Relaxed crystal structures

SrGa3Ge (I4mm), relaxed in LDA:
{"group": "I4mm", "cell": {"a": 4.508, "c": 9.989}, "sites": [["Sr", "2a", 0, 0, 0], ["Ga", "2a", 0, 0, 0.3701], ["Ga", "4b", 0, 0.5, 0.2481], ["Ge", "2a", 0, 0, 0.6183]]}

CaAu3Ge (P4/nmm), relaxed in r2SCAN+rVV10:
{"group": "P4/nmm", "origin": 2, "cell": {"a": 5.957, "c": 5.779}, "sites": [["Ca", "2a", 0.75, 0.25, 0], ["Au", "2c", 0.25, 0.25, 0.1733], ["Au", "4e", 0, 0, 0.5], ["Ge", "2c", 0.25, 0.25, 0.7523]]}

CaAg3Ge (P4/nmm), relaxed in r2SCAN+rVV10:
{"group": "P4/nmm", "origin": 2, "cell": {"a": 5.849, "c": 6.006}, "sites": [["Ca", "2a", 0.75, 0.25, 0], ["Ag", "2c", 0.25, 0.25, 0.1905], ["Ag", "4e", 0, 0, 0.5], ["Ge", "2c", 0.25, 0.25, 0.7689]]}

Li3AgGe (Cmcm), relaxed in r2SCAN+rVV10:
{"group": "Cmcm", "cell": {"a": 4.486, "b": 15.097, "c": 4.484}, "sites": [["Li", "4c", 0, 0.0463, 0.25], ["Li", "4c", 0, 0.2501, 0.25], ["Li", "4c", 0, 0.6545, 0.25], ["Ag", "4c", 0, 0.4409, 0.25], ["Ge", "4c", 0, 0.8517, 0.25]]}

Li3AgGe (R3m), relaxed in r2SCAN+rVV10:
{"group": "R3m", "cell": {"a": 4.447, "c": 13.317}, "sites": [["Ge", "3a", 0, 0, 0], ["Li", "3a", 0, 0, 0.1939], ["Ag", "3a", 0, 0, 0.388], ["Li", "3a", 0, 0, 0.6058], ["Li", "3a", 0, 0, 0.7953]]}

Li3MgGe (Cmcm), relaxed in r2SCAN+rVV10:
{"group": "Cmcm", "cell": {"a": 4.475, "b": 16.353, "c": 4.566}, "sites": [["Li", "4c", 0, 0.0619, 0.25], ["Li", "4c", 0, 0.2498, 0.25], ["Li", "4c", 0, 0.6675, 0.25], ["Mg", "4c", 0, 0.4368, 0.25], ["Ge", "4c", 0, 0.8442, 0.25]]}

Li3InGe (R3m), relaxed in r2SCAN+rVV10:
{"group": "R3m", "cell": {"a": 4.547, "c": 14.269}, "sites": [["Ge", "3a", 0, 0, 0], ["Li", "3a", 0, 0, 0.2045], ["In", "3a", 0, 0, 0.4175], ["Li", "3a", 0, 0, 0.6181], ["Li", "3a", 0, 0, 0.8162]]}

Li3MgGe (R3m), relaxed in r2SCAN+rVV10:
{"group": "R3m", "cell": {"a": 4.534, "c": 14.176}, "sites": [["Ge", "3a", 0, 0, 0], ["Li", "3a", 0, 0, 0.1937], ["Mg", "3a", 0, 0, 0.3934], ["Li", "3a", 0, 0, 0.6148], ["Li", "3a", 0, 0, 0.8122]]}
